Relaxed surfaces of ZrN (Fm-3m)

Miller indices refer to the conventional cell with roughly a = 4.6 Å. A slab's termination, or an adsorbate's site, needn't be the most stable one. Unless it was free, the lattice is the bulk crystal's, which may come from another functional.

A (100) slab (4 N and 4 Zr atoms), relaxed in RPBE:
8
Lattice="3.2658 0 0 0 3.2658 0 0 0 21.9278" pbc="T T F"
N 1.633 1.633 7.453
Zr 0 0 7.617
N 0 0 9.779
Zr 1.633 1.633 9.833
Zr 0 0 12.094
N 1.633 1.633 12.148
Zr 1.633 1.633 14.311
N 0 0 14.475

A (100) slab with H added as an adsorbate (1 H, 16 N and 16 Zr atoms), relaxed in RPBE with the first 16 atoms held:
33
Lattice="6.5316 0 0 0 6.5316 0 0 0 21.9278" pbc="T T F"
N 1.633 1.633 6.203
N 4.899 1.633 6.203
N 1.633 4.899 6.203
N 4.899 4.899 6.203
Zr 0 0 6.367
Zr 3.266 0 6.367
Zr 0 3.266 6.367
Zr 3.266 3.266 6.367
N 0 0 8.529
N 3.266 0 8.529
N 0 3.266 8.529
N 3.266 3.266 8.529
Zr 1.633 1.633 8.583
Zr 4.899 1.633 8.583
Zr 1.633 4.899 8.583
Zr 4.899 4.899 8.583
Zr 0.026 0.026 10.84
Zr 3.242 0.023 10.84
Zr 0.023 3.242 10.84
Zr 3.24 3.24 10.84
N 1.633 1.633 10.904
N 4.898 1.633 10.914
N 1.633 4.898 10.914
N 4.899 4.899 10.926
Zr 4.898 1.633 13.08
Zr 1.633 4.898 13.08
Zr 4.898 4.898 13.054
N 3.274 3.274 13.175
N 6.522 3.274 13.175
N 3.274 6.522 13.175
N 6.523 6.523 13.175
Zr 1.633 1.633 13.303
H 1.632 1.632 15.241

A (100) slab with H added as an adsorbate (1 H, 16 N and 16 Zr atoms), relaxed in RPBE with the first 16 atoms held:
33
Lattice="6.5316 0 0 0 6.5316 0 0 0 21.9278" pbc="T T F"
N 1.633 1.633 6.203
N 4.899 1.633 6.203
N 1.633 4.899 6.203
N 4.899 4.899 6.203
Zr 0 0 6.367
Zr 3.266 0 6.367
Zr 0 3.266 6.367
Zr 3.266 3.266 6.367
N 0 0 8.529
N 3.266 0 8.529
N 0 3.266 8.529
N 3.266 3.266 8.529
Zr 1.633 1.633 8.583
Zr 4.899 1.633 8.583
Zr 1.633 4.899 8.583
Zr 4.899 4.899 8.583
Zr 0.018 0 10.815
Zr 3.247 0 10.815
Zr 0.034 3.266 10.841
Zr 3.232 3.266 10.841
N 4.899 1.638 10.901
N 4.899 4.893 10.901
N 1.633 1.629 10.976
N 1.633 4.903 10.976
Zr 4.899 1.638 13.036
Zr 4.899 4.894 13.036
N 3.363 0 13.052
N 6.435 0 13.052
Zr 1.633 1.569 13.203
N 0.007 3.266 13.233
N 3.259 3.266 13.233
Zr 1.633 4.962 13.203
H 1.633 0 14.766
